Relaxed structures from a DFT study of interstitial H in amorphous In-Zn oxide (In:Zn = 5:1)

They can include metastable forms and reference structures, such as a clean host or a free molecule. Learned potentials proposed many of the starting structures, and made any amorphous part.

A periodic cell (HIn60O102Zn12, charge +1), relaxed in HSE06:
175
Lattice="13.2377 0 0 0 13.2377 0 0 0 13.2377" pbc="T T T"
O 12.047 4.265 0.118
In 3.189 12.861 0.079
O 0.498 9.49 0.166
O 9.433 0.958 0.315
O 11.319 7.276 0.258
In 5.628 8.268 0.292
In 2.684 4.831 0.407
O 4.972 11.901 0.422
O 12.365 0.801 0.516
H 0.608 13.192 0.59
In 12.988 6.091 0.696
O 6.681 1.732 0.765
O 3.651 9.033 0.812
In 7.599 13.143 0.802
O 3.56 1.38 1.004
In 13.11 2.688 0.992
In 8.97 7.122 1.036
In 11.669 9.319 1.026
O 9.167 11.595 1.138
O 4.401 3.897 1.314
O 7.591 4.342 1.278
Zn 0.871 11.028 1.344
In 10.798 12.994 1.355
O 1.79 6.383 1.521
O 1.633 3.552 1.8
In 5.768 5.395 1.764
O 6.249 9.487 1.841
O 12.191 11.324 1.912
O 9.476 8.952 2.03
O 2.559 11.671 2.121
O 7.183 6.956 2.246
In 4.683 10.936 2.248
In 2.892 7.964 2.44
O 6.774 11.995 2.463
In 7.255 2.781 2.612
In 3.554 2.47 2.722
In 8.146 10.456 2.684
O 12.104 2.808 2.788
O 12.72 5.718 2.794
O 9.801 6.203 2.755
O 4.431 6.637 3.027
O 12.076 8.811 2.953
O 8.097 0.937 3.15
In 10.954 4.526 3.18
O 11.08 0.194 3.37
In 1.302 4.7 3.49
In 5.912 8.207 3.511
O 5.462 1.905 3.601
O 9.115 3.503 3.665
O 6.378 4.524 3.701
O 4.179 9.377 3.738
O 1.584 8.776 3.783
O 2.153 1.361 3.906
In 8.059 5.739 3.874
In 10.256 8.447 3.892
In 13.223 7.498 4.046
In 11.808 11.505 4.007
In 2.49 12.543 4.04
In 6.399 0.077 4.054
In 12.992 1.474 4.114
O 4.629 12.138 4.098
O 3.294 4.036 4.23
In 9.713 1.537 4.261
O 9.789 10.636 4.266
O 7.088 9.704 4.607
O 0.253 12.776 4.557
O 1.272 6.155 4.889
O 0.584 3.289 5.003
In 4.659 5.603 4.975
O 6.389 6.906 5.072
O 9.042 7.251 5.117
O 10.961 4.912 5.235
Zn 5.498 2.66 5.415
O 11.705 7.982 5.419
In 2.789 9.306 5.448
Zn 5.577 10.9 5.36
O 11.435 2.066 5.469
O 2.212 11.308 5.655
In 2.433 2.678 5.773
O 9.487 0.212 5.933
O 6.987 12.319 5.911
O 7.308 2.105 6.007
O 12.091 11.028 6.066
In 8.993 11.385 6.12
O 3.585 7.146 6.221
In 7.559 8.297 6.17
O 4.12 1.637 6.311
In 12.334 3.87 6.311
In 10.535 6.471 6.446
O 5.545 4.345 6.462
O 4.617 9.928 6.675
In 0.587 12.211 6.692
O 1.112 8.493 6.848
In 1.712 6.183 6.907
In 12.341 9.25 7.029
O 1.393 1.067 7.116
In 7.84 3.742 7.084
O 8.995 9.534 7.066
In 10.76 1.24 7.244
O 2.606 4.292 7.157
O 12.814 5.637 7.256
In 7.734 0.597 7.367
O 8.825 5.509 7.402
Zn 4.794 8.047 7.44
Zn 3.29 0.756 7.776
O 6.641 7.773 7.933
O 11.159 7.708 8.005
O 12.221 0.066 8.111
O 9.184 2.328 8.134
O 11.908 2.89 8.121
In 4.426 3.983 8.232
O 8.999 12.27 8.212
O 1.055 10.927 8.3
Zn 4.543 10.828 8.446
In 0.325 1.828 8.778
In 1.822 8.913 8.784
O 6.768 4.109 8.865
In 7.463 6.123 8.915
In 9.724 9.008 8.946
O 3.518 12.454 8.886
O 1.334 6.793 9.021
O 3.876 8.941 9.003
In 12.472 6.412 9.131
O 11.47 10.137 9.077
O 3.92 2.168 9.176
O 6.859 0.85 9.335
In 11.14 12.149 9.451
Zn 10.46 3.192 9.626
O 4.11 5.473 9.654
O 5.837 11.591 9.795
Zn 4.933 0.402 9.857
O 1.132 3.573 9.89
O 9.029 7.276 9.976
In 7.869 12.173 10.042
Zn 7.228 2.636 10.096
In 1.767 11.806 10.069
O 1.344 0.671 10.213
O 11.411 4.967 10.316
Zn 4.555 7.741 10.408
O 8.536 10.051 10.388
O 6.289 6.71 10.543
In 2.265 5.663 10.568
O 1.219 9.624 10.62
O 12.023 7.722 10.7
O 11.723 1.953 10.834
O 12.787 11.928 10.827
In 2.624 2.311 10.909
O 9.77 12.733 10.864
O 9.001 2.889 11.045
In 7.478 8.319 11.028
In 12.461 9.764 11.117
In 12.885 3.807 11.436
Zn 5.238 5.182 11.417
In 10.551 6.557 11.543
O 3.007 7.423 11.503
O 4.14 0.902 11.647
O 5.574 9.135 11.63
Zn 9.962 1.253 11.741
O 6.302 3.515 11.701
O 3.09 11.228 11.716
In 13.074 0.539 11.785
In 5.3 11.187 11.765
O 3.499 3.99 11.923
O 0.984 5.395 12.229
O 7.351 11.947 12.184
O 0.935 2.322 12.391
In 2.343 9.187 12.375
O 10.945 10.06 12.475
In 8.973 10.588 12.522
O 8.965 5.842 12.583
In 8.162 3.9 12.656
In 4.986 2.385 13.025
O 8.062 8.641 12.957
O 5.235 6.287 13.188
O 1.119 12.608 13.224

A periodic cell (HIn60O102Zn12, charge +1), relaxed in r2SCAN:
175
Lattice="13.2377 0 0 0 13.2377 0 0 0 13.2377" pbc="T T T"
O 0.402 9.508 0.003
O 9.349 1.868 0.092
O 12.031 4.283 0.128
In 3.129 12.828 0.058
O 11.299 7.271 0.256
In 5.588 8.287 0.291
In 2.636 4.711 0.399
O 5.011 11.888 0.417
O 11.978 0.823 0.469
In 12.987 6.097 0.744
In 6.942 12.903 0.722
O 6.598 1.647 0.785
O 3.6 9.024 0.841
In 11.621 9.325 0.925
O 3.609 1.339 0.964
In 12.998 2.601 0.992
In 8.96 7.159 0.985
O 8.957 11.954 1.033
Zn 0.778 11.226 1.232
O 4.382 3.875 1.317
O 7.561 4.319 1.28
In 10.146 0.493 1.415
O 1.8 6.281 1.582
In 5.757 5.398 1.726
O 1.585 3.426 1.801
O 6.224 9.521 1.838
O 9.571 9.072 1.969
O 2.564 11.684 2.121
O 7.187 6.984 2.226
O 12.375 10.921 2.204
In 4.6 10.912 2.302
In 2.816 7.934 2.476
In 7.176 2.775 2.586
O 6.692 11.967 2.603
In 3.527 2.396 2.694
In 8.157 10.51 2.678
O 11.934 2.807 2.758
O 12.762 5.654 2.843
O 9.822 6.332 2.759
O 12.226 8.401 2.767
O 4.417 6.63 3.013
H 12.738 9.22 2.96
O 8.19 0.992 3.061
In 10.934 4.602 3.182
O 10.951 0.326 3.331
In 1.376 4.66 3.45
In 5.877 8.205 3.506
O 5.454 1.848 3.579
O 6.316 4.528 3.679
O 4.084 9.331 3.736
O 9.061 3.693 3.812
In 10.274 8.434 3.835
O 1.45 8.689 3.84
O 2.1 1.338 3.911
In 8.033 5.754 3.871
In 11.675 11.697 3.99
In 12.909 1.548 4.101
In 2.468 12.537 4.06
In 6.441 0.093 4.158
O 3.33 3.943 4.237
O 9.764 10.633 4.208
O 4.602 12.131 4.179
In 13.213 7.268 4.327
In 9.588 1.686 4.411
O 7.041 9.697 4.573
O 0.11 12.863 4.645
In 4.675 5.555 4.947
O 1.453 6.042 4.934
O 0.57 3.292 4.99
O 6.408 6.889 5.071
O 9.041 7.302 5.111
O 11.2 5.188 5.178
Zn 5.43 2.597 5.391
O 11.701 8.189 5.413
In 2.721 9.321 5.448
Zn 5.616 10.919 5.408
O 11.361 2.195 5.49
O 2.052 11.309 5.651
O 7.338 2.042 5.81
In 2.405 2.62 5.795
O 9.533 0.202 5.931
O 7.036 12.293 5.952
O 11.74 11.167 6.146
In 7.546 8.354 6.156
In 9.372 11.359 6.231
O 4.101 1.516 6.288
In 12.355 3.941 6.324
O 3.66 7.056 6.263
O 5.596 4.258 6.428
In 10.504 6.589 6.472
O 4.571 9.898 6.632
In 0.478 12.324 6.722
O 1.135 8.444 6.813
In 7.768 3.75 6.961
In 1.834 6.105 6.98
In 12.416 9.435 7.142
O 9.02 9.518 7.098
O 1.336 1.115 7.183
O 2.691 4.202 7.196
In 7.751 0.591 7.308
In 10.757 1.276 7.273
O 12.941 5.66 7.279
O 8.864 5.48 7.383
Zn 4.835 8.016 7.434
Zn 3.236 0.717 7.793
O 6.68 7.781 7.942
O 9.088 2.331 7.978
O 11.241 7.749 8.017
O 11.859 2.961 8.127
O 12.2 0.095 8.158
O 0.814 10.831 8.199
In 4.506 3.94 8.273
O 9.154 12.332 8.272
Zn 4.499 10.813 8.381
In 1.874 8.87 8.746
O 6.751 4.099 8.817
O 3.372 12.353 8.834
In 0.218 1.818 8.923
In 7.51 6.108 8.915
O 3.927 8.916 8.993
In 9.747 8.995 8.985
In 12.546 6.448 9.145
O 1.424 6.773 9.052
O 11.445 10.163 9.118
O 3.95 2.093 9.168
O 6.883 0.865 9.283
Zn 10.479 3.352 9.526
In 11.095 12.177 9.528
O 4.18 5.452 9.689
O 5.79 11.64 9.657
Zn 4.947 0.387 9.808
O 1.173 3.575 9.928
O 9.065 7.264 9.998
In 7.838 12.206 9.975
Zn 7.286 2.658 10.056
In 1.679 11.768 10.061
O 1.342 0.633 10.261
O 11.48 4.986 10.305
Zn 4.579 7.682 10.396
O 8.505 10.098 10.355
O 6.341 6.704 10.542
O 1.26 9.639 10.544
In 2.321 5.605 10.602
O 11.854 1.897 10.73
O 12.056 7.721 10.73
O 9.082 2.999 10.811
O 12.769 11.905 10.813
In 2.626 2.228 10.912
O 9.713 12.745 11.015
In 7.507 8.339 11.055
In 12.505 9.755 11.155
Zn 5.375 5.159 11.436
In 12.902 3.785 11.465
O 3.022 7.414 11.5
O 4.186 0.823 11.617
Zn 10.065 1.378 11.6
In 10.566 6.514 11.552
O 5.567 9.113 11.603
In 5.222 11.156 11.636
O 6.413 3.478 11.713
O 3.126 11.152 11.68
O 3.539 3.906 11.911
In 13.099 0.422 11.978
O 7.21 11.945 12.056
O 1.014 5.375 12.266
In 2.33 9.181 12.36
O 10.891 10.101 12.415
In 8.994 10.796 12.449
O 0.913 2.293 12.455
O 8.985 5.768 12.609
In 8.36 3.691 12.74
In 4.987 2.404 12.962
O 8.097 8.736 12.971
O 5.254 6.291 13.146
O 1.144 12.508 13.105

A periodic cell (HIn60O102Zn12, charge +1), relaxed in HSE06:
175
Lattice="13.2377 0 0 0 13.2377 0 0 0 13.2377" pbc="T T T"
In 3.135 12.84 0.015
O 9.405 1.887 0.082
O 12.155 4.295 0.126
In 4.949 8.104 0.133
O 11.374 7.279 0.272
In 2.799 4.786 0.428
O 4.981 11.864 0.39
O 12.071 0.828 0.503
In 6.942 12.821 0.719
O 6.592 1.551 0.774
In 13.041 6.094 0.778
O 3.242 9.044 0.893
In 11.622 9.332 0.94
O 3.612 1.307 0.973
In 13.094 2.615 0.998
In 8.993 7.159 1.022
O 9.002 11.994 1.05
Zn 0.744 11.268 1.205
O 7.533 4.242 1.257
In 10.216 0.517 1.376
O 4.458 3.796 1.357
O 1.817 6.272 1.608
O 5.894 9.278 1.589
In 5.79 5.366 1.739
O 1.654 3.473 1.791
O 9.568 9.094 2.054
O 2.523 11.696 2.092
O 7.238 6.902 2.213
In 4.51 10.801 2.217
O 12.375 10.933 2.229
In 7.097 2.72 2.55
In 2.754 7.889 2.596
O 6.696 11.811 2.553
In 3.507 2.391 2.687
O 12.008 2.854 2.738
O 9.865 6.337 2.78
O 12.229 8.4 2.786
In 8.324 10.622 2.77
O 12.781 5.65 2.863
O 4.413 6.599 2.979
H 12.751 9.199 2.999
O 8.092 0.972 3.107
In 10.965 4.601 3.239
O 10.878 0.374 3.334
In 5.891 8.186 3.38
In 1.377 4.642 3.472
O 5.411 1.814 3.58
O 6.335 4.495 3.682
O 9.104 3.719 3.816
O 4.049 9.281 3.754
O 2.092 1.349 3.903
In 8.049 5.722 3.861
In 10.295 8.393 3.857
O 1.393 8.669 3.918
In 11.68 11.753 3.977
In 2.488 12.577 3.998
In 6.362 0.026 4.07
In 12.806 1.596 4.146
O 4.571 12.059 4.055
O 3.32 3.946 4.247
O 9.83 10.663 4.276
In 13.167 7.222 4.377
In 9.466 1.689 4.453
O 7.041 9.673 4.482
O 0.025 12.942 4.685
In 4.708 5.535 4.938
O 0.549 3.279 5.03
O 1.417 6.016 4.967
O 6.401 6.908 4.994
O 9.034 7.281 5.114
O 11.298 5.289 5.206
Zn 5.592 10.882 5.339
Zn 5.455 2.557 5.402
O 11.688 8.198 5.441
In 2.666 9.423 5.432
O 11.259 2.29 5.494
O 2.01 11.389 5.586
O 7.388 2.077 5.801
In 2.405 2.615 5.784
O 6.877 12.358 5.909
O 9.531 0.172 5.951
In 7.528 8.355 6.099
O 11.778 11.16 6.164
O 4.082 1.504 6.262
O 3.684 6.928 6.298
In 9.552 11.331 6.326
In 12.37 3.985 6.363
O 5.599 4.233 6.438
In 10.453 6.604 6.505
O 4.519 9.913 6.599
In 0.469 12.376 6.719
O 1.147 8.493 6.832
In 7.75 3.739 7.012
In 1.862 6.07 7.006
O 9.009 9.487 7.089
O 1.321 1.128 7.204
O 2.679 4.163 7.218
In 12.427 9.433 7.153
In 7.719 0.544 7.263
In 10.704 1.351 7.276
O 8.851 5.468 7.397
O 13.017 5.642 7.372
Zn 4.812 8.024 7.366
Zn 3.229 0.758 7.802
O 6.658 7.748 7.875
O 9.001 2.269 7.997
O 11.248 7.746 8.023
O 12.143 0.15 8.131
O 11.834 2.993 8.137
O 0.851 10.895 8.178
In 4.493 3.954 8.267
O 9.124 12.279 8.261
Zn 4.517 10.828 8.37
In 1.89 8.917 8.731
O 6.735 4.133 8.846
O 3.412 12.383 8.832
In 0.202 1.838 8.929
In 7.5 6.138 8.922
O 3.935 8.923 8.958
In 9.731 8.988 8.994
O 1.452 6.833 9.107
O 11.413 10.19 9.079
O 3.975 2.115 9.166
In 12.571 6.505 9.183
O 6.876 0.816 9.264
In 11.083 12.206 9.495
Zn 10.6 3.406 9.648
O 4.181 5.478 9.7
O 5.802 11.587 9.692
Zn 4.948 0.37 9.814
O 1.177 3.553 9.919
Zn 7.331 2.629 10.014
O 9.053 7.254 9.994
In 1.69 11.81 10.03
In 7.832 12.164 9.97
O 1.352 0.652 10.239
Zn 4.663 7.719 10.312
O 11.56 5.052 10.379
O 8.509 10.071 10.368
O 1.201 9.673 10.495
O 6.367 6.689 10.607
O 11.877 1.946 10.745
In 2.388 5.743 10.662
O 11.988 7.809 10.718
O 9.107 3.022 10.801
O 12.758 11.961 10.756
In 2.641 2.249 10.892
O 9.699 12.771 10.963
In 7.566 8.292 11.191
In 12.462 9.831 11.152
Zn 5.373 5.058 11.389
In 13.01 3.823 11.487
O 4.172 0.824 11.611
Zn 10.061 1.384 11.567
In 10.576 6.563 11.592
O 3.17 7.563 11.584
O 3.153 11.123 11.617
O 6.447 3.42 11.713
O 5.64 9.065 11.661
In 5.252 11.094 11.654
O 3.578 3.862 11.929
In 13.121 0.441 11.965
O 7.241 11.885 12.076
O 1.132 5.423 12.276
In 2.198 9.286 12.315
O 0.951 2.276 12.448
In 9.05 10.804 12.447
O 10.99 10.319 12.503
In 8.383 3.685 12.727
O 9.037 5.75 12.655
O 8.542 8.718 12.892
In 4.998 2.358 12.968
O 1.175 12.454 13
O 4.947 6.079 13.185
O 0.323 9.557 13.192

A periodic cell (HIn60O102Zn12, charge +1), relaxed in r2SCAN:
175
Lattice="13.2377 0 0 0 13.2377 0 0 0 13.2377" pbc="T T T"
O 9.294 1.924 0.005
In 3.178 12.848 0.024
O 12.009 4.3 0.119
O 0.489 9.449 0.076
O 11.326 7.326 0.328
In 5.756 8.303 0.304
O 11.887 0.88 0.42
In 2.592 4.693 0.388
O 5.05 11.891 0.401
In 12.993 6.11 0.694
In 6.955 12.887 0.69
O 6.579 1.621 0.794
O 3.713 9.043 0.833
O 3.593 1.365 0.952
In 12.946 2.615 0.996
In 8.995 7.202 0.998
O 8.966 11.996 1.009
In 11.714 9.379 1.085
Zn 0.882 11.202 1.142
O 7.511 4.33 1.216
O 4.347 3.889 1.307
In 10.026 0.639 1.439
O 1.794 6.294 1.573
In 5.733 5.409 1.715
O 1.522 3.453 1.822
O 6.297 9.586 1.865
O 12.383 11.268 1.945
O 9.527 9.073 1.992
O 2.604 11.69 2.074
O 7.18 6.997 2.208
In 4.616 10.904 2.269
In 2.883 7.942 2.418
H 11.852 12.778 2.386
In 7.209 2.779 2.518
O 6.766 12.045 2.635
In 3.5 2.418 2.683
In 8.22 10.568 2.669
O 11.838 2.755 2.764
O 12.7 5.755 2.814
O 9.795 6.339 2.786
O 8.441 1.073 2.963
O 4.437 6.655 3.014
O 11.29 0.029 3.061
O 12.059 8.925 3.099
In 10.923 4.613 3.169
O 5.499 1.864 3.537
In 1.316 4.709 3.462
In 5.938 8.237 3.505
O 8.971 3.749 3.735
O 6.273 4.525 3.66
O 1.578 8.753 3.781
O 4.178 9.364 3.757
O 2.143 1.318 3.91
In 7.995 5.753 3.878
In 10.2 8.372 3.889
In 11.958 11.171 3.987
In 2.439 12.493 4.032
In 12.885 1.427 4.069
In 13.21 7.496 4.123
In 6.363 0.101 4.179
O 3.294 3.978 4.22
O 9.805 10.618 4.24
O 4.596 12.13 4.151
In 9.42 1.874 4.589
O 7.107 9.719 4.636
O 0.211 12.744 4.589
O 0.535 3.236 4.932
In 4.646 5.591 4.932
O 1.293 6.127 4.901
O 6.387 6.902 5.069
O 10.97 4.895 5.238
O 9.019 7.218 5.185
Zn 5.44 2.697 5.307
Zn 5.564 10.858 5.343
O 11.35 2.028 5.448
O 11.68 7.973 5.479
In 2.79 9.256 5.464
O 7.382 2.071 5.73
O 2.17 11.255 5.658
O 9.485 0.164 5.845
In 2.391 2.614 5.767
O 6.989 12.309 5.963
O 12.036 10.992 6.095
In 9.091 11.355 6.111
O 3.614 7.101 6.229
In 7.543 8.311 6.205
O 4.157 1.612 6.29
In 12.339 3.825 6.303
O 5.605 4.302 6.413
In 10.546 6.44 6.491
O 4.624 9.865 6.658
In 0.567 12.208 6.717
O 1.132 8.436 6.841
In 1.739 6.137 6.923
In 7.743 3.764 6.985
O 2.664 4.251 7.126
In 12.375 9.246 7.121
O 8.995 9.544 7.106
O 1.365 1.09 7.155
In 7.728 0.619 7.311
In 10.749 1.113 7.253
O 12.843 5.58 7.272
O 8.882 5.43 7.473
Zn 4.819 7.984 7.464
Zn 3.271 0.744 7.766
O 9.09 2.284 7.875
O 6.664 7.723 7.971
O 12.241 0 8.128
O 11.833 2.843 8.089
O 11.19 7.657 8.064
In 4.467 3.951 8.237
O 9.167 12.36 8.22
O 1.021 10.875 8.296
Zn 4.515 10.814 8.378
O 6.713 4.075 8.815
In 1.866 8.883 8.784
In 0.222 1.761 8.898
O 3.479 12.419 8.864
In 7.521 6.074 8.969
O 1.395 6.755 9.023
O 3.925 8.904 9.008
In 9.765 8.985 8.97
O 11.512 10.095 9.092
O 3.931 2.124 9.159
In 12.537 6.391 9.161
O 6.865 0.859 9.274
Zn 10.479 3.33 9.473
In 11.144 12.103 9.519
O 5.86 11.575 9.635
O 4.177 5.46 9.666
Zn 4.938 0.378 9.795
O 1.153 3.557 9.907
In 7.873 12.192 9.947
O 9.076 7.272 10.023
Zn 7.24 2.647 10.063
In 1.734 11.773 10.117
O 1.34 0.625 10.269
O 11.457 4.956 10.311
Zn 4.592 7.668 10.408
O 8.576 10.104 10.359
In 2.311 5.593 10.572
O 6.36 6.689 10.576
O 1.277 9.609 10.614
O 11.855 1.874 10.705
O 9.064 3.009 10.737
O 12.114 7.676 10.77
In 2.616 2.232 10.902
O 12.763 11.868 10.852
In 7.521 8.364 11.027
O 9.747 12.721 10.986
In 12.538 9.715 11.236
In 12.885 3.759 11.452
Zn 5.345 5.176 11.454
O 3.03 7.372 11.496
O 4.201 0.843 11.61
Zn 10.069 1.381 11.562
In 10.592 6.537 11.575
O 5.581 9.097 11.593
In 5.274 11.139 11.611
O 6.399 3.489 11.705
O 3.187 11.135 11.671
O 3.527 3.916 11.9
In 13.077 0.417 11.986
O 7.251 11.934 12.033
O 1 5.362 12.242
In 2.404 9.149 12.37
In 9.079 10.836 12.441
O 0.895 2.299 12.467
O 10.922 10.013 12.5
O 9.027 5.794 12.632
In 8.362 3.748 12.677
In 4.988 2.421 12.962
O 8.044 8.725 12.974
O 1.205 12.508 13.008
O 5.268 6.327 13.149

A periodic cell (HIn60O102Zn12, charge +1), relaxed in HSE06:
175
Lattice="13.2377 0 0 0 13.2377 0 0 0 13.2377" pbc="T T T"
O 0.474 9.481 0.034
In 3.189 12.859 0.022
O 12.083 4.285 0.092
O 11.4 7.309 0.312
In 5.744 8.255 0.307
O 11.906 0.883 0.405
In 2.615 4.663 0.401
O 5.069 11.891 0.415
In 13.021 6.073 0.707
In 6.97 12.89 0.702
O 6.589 1.617 0.791
O 3.69 9.035 0.853
O 3.628 1.344 0.97
In 12.968 2.608 0.986
In 8.95 7.095 1.036
O 9.016 12.076 0.975
In 11.693 9.341 1.085
Zn 0.846 11.225 1.107
O 7.505 4.333 1.219
O 4.356 3.861 1.336
In 10.05 0.722 1.458
O 1.798 6.262 1.565
In 5.72 5.389 1.747
O 1.526 3.439 1.828
O 6.266 9.563 1.892
O 9.51 9.034 1.982
O 12.366 11.223 1.953
O 2.578 11.679 2.045
In 4.551 10.824 2.218
O 7.165 6.945 2.291
In 2.884 7.889 2.417
H 11.84 12.742 2.36
In 7.203 2.781 2.511
In 8.226 10.53 2.621
O 6.873 12.059 2.638
In 3.527 2.403 2.692
O 11.823 2.748 2.734
O 12.702 5.703 2.81
O 9.798 6.315 2.803
O 8.501 1.156 2.935
O 11.298 0.007 3.032
O 4.428 6.63 3.039
O 12.045 8.873 3.083
In 10.916 4.595 3.208
O 5.531 1.838 3.55
In 1.31 4.665 3.481
In 5.926 8.216 3.525
O 6.26 4.492 3.682
O 8.965 3.787 3.793
O 1.573 8.655 3.783
O 4.159 9.329 3.763
O 2.226 1.305 3.922
In 7.972 5.735 3.914
In 10.188 8.352 3.871
In 11.945 11.173 3.981
In 2.429 12.494 3.987
In 12.788 1.423 4.081
In 13.181 7.44 4.107
O 4.585 12.067 4.066
In 6.298 0.047 4.161
O 3.284 3.972 4.226
O 9.792 10.601 4.24
In 9.339 1.9 4.64
O 0.202 12.785 4.577
O 7.088 9.699 4.665
O 0.519 3.173 4.938
O 1.205 6.055 4.936
In 4.637 5.576 4.954
O 6.366 6.889 5.091
O 9 7.221 5.177
Zn 5.454 2.697 5.318
O 11.015 4.92 5.259
Zn 5.512 10.802 5.296
O 11.285 2.072 5.438
In 2.748 9.244 5.445
O 11.655 7.938 5.457
O 2.141 11.241 5.579
O 7.384 2.107 5.772
In 2.399 2.589 5.756
O 9.469 0.154 5.853
O 6.953 12.33 5.949
O 12.123 10.96 6.05
In 8.987 11.347 6.072
O 3.575 7.082 6.225
In 7.535 8.295 6.214
O 4.162 1.607 6.283
In 12.37 3.846 6.312
O 5.585 4.301 6.444
In 10.497 6.436 6.489
O 4.561 9.874 6.646
In 0.594 12.199 6.69
In 1.73 6.124 6.936
O 1.104 8.463 6.859
In 7.72 3.778 7.04
O 2.653 4.238 7.116
In 12.33 9.206 7.063
O 8.959 9.557 7.119
O 1.372 1.074 7.16
In 10.736 1.146 7.237
In 7.728 0.623 7.308
O 12.872 5.566 7.318
Zn 4.779 8 7.446
O 8.834 5.461 7.476
Zn 3.274 0.764 7.773
O 9.079 2.278 7.87
O 11.158 7.645 8.042
O 6.624 7.72 7.951
O 12.217 0.02 8.087
O 11.846 2.843 8.073
In 4.436 3.964 8.246
O 9.116 12.34 8.209
O 1.111 10.952 8.301
Zn 4.509 10.818 8.384
O 6.707 4.116 8.846
In 1.848 8.928 8.777
In 0.233 1.759 8.884
O 3.529 12.452 8.881
In 7.493 6.12 8.989
O 1.392 6.79 9.035
O 3.902 8.92 8.997
In 9.767 9.001 8.975
O 11.512 10.105 9.004
O 3.934 2.142 9.163
In 12.536 6.433 9.158
O 6.862 0.859 9.264
In 11.168 12.093 9.445
Zn 10.545 3.36 9.507
O 4.167 5.439 9.698
O 5.874 11.535 9.653
Zn 4.943 0.405 9.804
O 1.16 3.515 9.889
In 7.847 12.18 9.905
O 9.065 7.308 10.038
Zn 7.258 2.664 10.062
In 1.78 11.8 10.122
O 1.339 0.621 10.262
O 11.511 4.992 10.328
Zn 4.628 7.762 10.426
O 8.636 10.133 10.421
In 2.336 5.688 10.593
O 6.359 6.743 10.601
O 1.277 9.658 10.606
O 11.882 1.909 10.699
O 9.083 3.027 10.722
O 12.071 7.741 10.73
In 2.622 2.244 10.896
O 12.708 11.878 10.853
O 9.785 12.774 10.919
In 7.569 8.405 11.095
In 12.556 9.74 11.271
In 12.947 3.769 11.439
Zn 5.355 5.188 11.467
O 3.052 7.452 11.491
O 4.198 0.853 11.617
Zn 10.108 1.443 11.552
In 10.625 6.555 11.591
O 5.619 9.137 11.625
In 5.312 11.159 11.635
O 6.417 3.492 11.719
O 3.221 11.146 11.676
O 3.548 3.873 11.938
In 13.094 0.43 11.966
O 7.293 11.998 12.019
O 1.057 5.365 12.227
In 9.293 11.188 12.33
In 2.405 9.199 12.369
O 0.916 2.29 12.463
O 10.896 9.99 12.505
In 8.363 3.745 12.679
O 9.136 5.72 12.663
In 4.996 2.417 12.967
O 1.224 12.51 12.964
O 7.867 8.417 13.078
O 9.328 1.96 13.231
O 5.186 6.292 13.197
